Relaxed surfaces of InNb6Te3Se5 (P-6)

Miller indices refer to the conventional cell with roughly a = 10.4 Å, c = 3.6 Å. A slab's termination, or an adsorbate's site, needn't be the most stable one. Unless it was free, the lattice is the bulk crystal's, which may come from another functional.

A (10-10) slab (2 In, 12 Nb, 10 Se and 6 Te atoms), relaxed in r2SCAN with the first 12 atoms held:
30
Lattice="3.5495 0 0 0 10.3393 0 0 0 31.2942" pbc="T T F"
Nb 0 4.447 13.038
Se 0 6.982 13.515
In 0 0 14.036
Te 1.775 2.962 14.55
Nb 1.775 5.733 14.95
Te 1.775 8.412 16.344
Se 0 5.17 17.021
Se 0 1.228 17.203
Nb 1.775 3.095 17.568
Nb 0 8.98 18.386
Nb 1.775 6.681 18.544
Nb 0 2.082 19.638
Te 1.775 3.21 7.369
Se 0 0.004 8.032
Se 0 6.617 8.205
Nb 1.775 8.447 8.772
Nb 0 3.935 9.384
Nb 1.775 1.489 9.516
Nb 0 7.312 10.739
Se 1.775 5.233 11.024
Se 0 2.219 11.304
Te 1.775 9.375 11.356
Se 1.775 10.338 20.017
Te 1.775 4.133 20.16
Se 0 7.294 20.357
Nb 0 9.608 22.085
Se 0 1.885 22.495
In 0 5.483 22.767
Nb 1.775 0.488 23.727
Te 1.775 8.125 23.746

A (10-10) slab (2 In, 12 Nb, 10 Se and 6 Te atoms), relaxed in r2SCAN with the first 12 atoms held:
30
Lattice="3.5495 0 0 0 10.3393 0 0 0 31.0393" pbc="T T F"
Nb 1.775 3.095 11.92
Nb 0 8.98 12.738
Nb 1.775 6.681 12.896
Nb 0 2.082 13.99
Se 1.775 0 14.358
Te 1.775 4.134 14.519
Se 0 7.299 14.695
Nb 0 9.617 16.344
Se 0 1.813 16.822
In 0 5.17 17.342
Te 1.775 8.132 17.857
Nb 1.775 0.564 18.256
Nb 0 4.592 7.528
Se 0 7.064 7.739
In 0 10.258 8.614
Te 1.775 2.952 8.831
Nb 1.775 5.782 9.217
Te 1.775 8.403 10.696
Se 0 5.169 11.366
Se 0 1.231 11.541
Te 1.775 3.194 19.732
Se 0 10.288 20.339
Se 0 6.339 20.381
Nb 1.775 8.219 20.824
Nb 0 3.825 21.797
Nb 1.775 1.392 21.868
Nb 0 7.083 22.798
Se 1.775 5.16 23.422
Te 1.775 9.107 23.506
Se 0 2.057 23.639

A (12-30) slab (4 In, 24 Nb, 20 Se and 12 Te atoms), relaxed in r2SCAN with the first 39 atoms held:
60
Lattice="3.5495 0 0 0 27.3552 0 0 0 32.2782" pbc="T T F"
Nb 1.775 9.797 11.602
Nb 0 4.015 12.448
Nb 0 7.676 12.504
Se 0 11.724 12.547
Te 1.775 1.903 12.619
Nb 0 23.48 12.69
Se 0 20.928 13.068
Se 0 26.21 13.489
In 0 17.585 13.675
Te 1.775 8.881 14.248
Te 1.775 14.618 14.159
Se 0 5.619 14.468
Nb 1.775 3.735 14.735
Nb 1.775 11.869 14.688
Se 1.775 23.447 14.803
Nb 1.775 0.027 14.987
Nb 0 21.6 15.832
Se 0 1.954 15.931
Nb 0 25.261 15.888
Te 1.775 19.488 16.004
Nb 0 13.71 16.074
Se 0 11.158 16.453
Se 0 16.44 16.873
In 0 7.816 17.06
Te 1.775 4.848 17.543
Te 1.775 26.466 17.632
Se 0 23.204 17.853
Nb 1.775 2.099 18.072
Nb 1.775 21.321 18.12
Se 1.775 13.678 18.188
Nb 1.775 17.613 18.371
Nb 0 11.831 19.216
Nb 0 15.492 19.273
Se 0 19.539 19.316
Te 1.775 9.718 19.388
Nb 0 3.941 19.458
Se 0 1.388 19.837
Se 0 6.67 20.258
In 0 25.401 20.444
Te 1.775 6.838 7.215
Nb 1.775 4.293 8.039
Nb 0 5.983 9.229
Se 0 3.35 9.658
Se 0 8.724 10.058
Te 1.775 24.386 10.641
In 0 27.201 10.6
Se 1.775 5.892 11.418
Nb 1.775 21.822 11.46
Te 1.775 16.766 20.985
Se 0 13.355 21.349
Nb 1.775 11.446 21.469
Se 1.775 3.92 21.574
Nb 1.775 7.963 21.749
Nb 0 2.015 22.645
Nb 0 5.727 22.654
Se 0 9.851 22.74
Te 1.775 27.18 22.932
Te 1.775 7.054 24.339
Nb 1.775 1.864 24.7
Se 0 3.728 24.652

A (21-30) slab (4 In, 24 Nb, 20 Se and 12 Te atoms), relaxed in r2SCAN with the first 42 atoms held:
60
Lattice="3.5495 0 0 0 27.3552 0 0 0 32.8917" pbc="T T F"
Nb 0 7.949 11.815
Nb 1.775 12.653 12.286
In 0 0 12.608
Se 0 17.709 12.619
Nb 0 14.877 12.89
Te 1.775 9.715 12.986
Nb 0 4.529 13.121
Nb 1.775 19.354 13.574
Se 0 21.493 13.736
Te 1.775 2.631 14.064
Se 0 12.648 14.188
Te 1.775 24.779 14.159
Se 0 6.768 14.402
Se 1.775 15.632 14.865
Nb 0 17.719 15.199
Nb 1.775 5.118 15.349
Nb 1.775 22.423 15.67
Se 0 0.123 16.003
In 0 9.77 15.993
Nb 0 24.647 16.274
Te 1.775 19.485 16.371
Nb 0 14.298 16.505
Nb 1.775 1.768 16.959
Se 0 3.908 17.121
Te 1.775 12.4 17.449
Te 1.775 7.193 17.543
Se 0 22.418 17.573
Se 0 16.538 17.786
Se 1.775 25.401 18.249
Nb 0 0.133 18.583
Nb 1.775 14.888 18.733
Nb 1.775 4.837 19.055
Se 0 9.893 19.387
In 0 19.539 19.377
Nb 0 7.062 19.658
Te 1.775 1.899 19.755
Nb 0 24.068 19.889
Nb 1.775 11.538 20.343
Se 0 13.678 20.505
Te 1.775 22.17 20.833
Se 0 4.832 20.957
Se 0 26.307 21.171
Te 1.775 5.341 7.212
Nb 1.775 3.247 8.88
Se 0 8.148 9.185
Nb 0 5.253 9.395
Nb 1.775 9.699 10.296
Se 0 11.726 10.312
Se 0 2.933 10.73
Te 1.775 14.92 10.751
Se 1.775 5.918 11.465
Se 1.775 7.79 21.651
Nb 1.775 24.624 21.908
Nb 0 9.852 21.985
In 0 2.356 22.661
Te 1.775 11.693 23.081
Nb 0 6.426 23.365
Te 1.775 4.476 24.459
Se 0 8.758 24.592
Nb 1.775 7.043 25.316
